Relaxed point defects in Ag3Nb4O12 (R3)

Each is one defect in a periodic cell, named by the atoms that it adds and removes. Nearby atoms may have rearranged, and its site needn't be the most stable one. Unless it was free, the lattice is the bulk crystal's, which may come from another functional.

One O vacancy (Ag12Nb16O47, net moment 1.5 μB), relaxed in r2SCAN:
75
Lattice="5.5189 -9.559 0 -11.0378 0 0 22.0756 -12.7454 -9.0155" pbc="T T T"
O 20.521 -19.56 -8.963
Ag 19.145 -17.613 -8.98
O 15.193 -14.848 -8.951
Ag 13.782 -17.332 -8.879
Ag 16.659 -12.816 -8.908
O 17.775 -19.779 -8.726
O 19.334 -12.963 -8.727
Nb 10.831 -16.017 -7.693
Nb 16.573 -15.969 -7.684
Nb 13.786 -11.248 -7.746
Nb 8.294 -11.085 -7.725
O 13.778 -18.854 -7.093
O 20.466 -17.011 -7.096
O 15.356 -12.087 -7.104
Ag 13.65 -14.463 -6.858
O 12.578 -12.383 -6.87
O 17.775 -17.093 -6.757
O 10.612 -14.371 -6.785
O 16.967 -14.335 -6.792
O 15.056 -16.428 -6.69
Ag 8.262 -14.174 -6.663
O 9.84 -11.606 -6.74
Ag 11.135 -9.631 -6.689
O 12.315 -16.51 -6.61
O 7.027 -11.808 -6.511
O 13.754 -9.9 -6.314
Nb 5.434 -12.773 -5.503
Nb 11.034 -12.75 -5.458
Nb 8.314 -8.034 -5.463
Nb 2.815 -7.914 -5.447
O 8.297 -15.681 -4.852
O 14.978 -13.732 -4.889
O 9.865 -8.911 -4.812
O 12.237 -13.881 -4.557
O 9.498 -13.166 -4.455
O 4.999 -11.166 -4.498
Ag 8.147 -11.203 -4.532
Ag 2.78 -11.142 -4.478
O 11.611 -11.139 -4.549
O 7.046 -9.111 -4.536
O 4.335 -8.424 -4.492
Ag 5.646 -6.42 -4.416
O 6.718 -13.398 -4.235
O 8.263 -6.606 -4.21
O 1.568 -8.559 -4.148
Nb 0.101 -9.434 -3.259
Nb -2.732 -4.743 -3.26
Nb 5.525 -9.56 -3.173
Nb 2.754 -4.83 -3.213
O 2.78 -12.438 -2.687
O 9.569 -10.586 -2.698
O 4.313 -5.672 -2.56
O 1.53 -5.907 -2.304
O -1.201 -5.23 -2.255
O 6.697 -10.726 -2.17
O 3.954 -9.997 -2.237
O -0.429 -7.963 -2.241
O 5.905 -7.968 -2.244
Ag 0.06 -3.241 -2.222
Ag 2.716 -7.995 -2.097
Ag -2.788 -7.806 -2.142
O 1.204 -10.23 -1.952
O -3.984 -5.423 -2.014
O 2.681 -3.401 -1.873
Nb -2.519 -11.035 -1.28
Nb -5.583 -6.341 -0.97
Nb -2.724 -1.627 -0.962
Nb -0.014 -6.345 -0.926
O -2.766 -9.37 -0.38
O 3.961 -7.273 -0.295
O -1.091 -2.479 -0.318
O 1.2 -7.463 -0.024
O -5.912 -4.742 -0.017
O 0.426 -4.702 -0.023
O -3.947 -2.726 -0.046
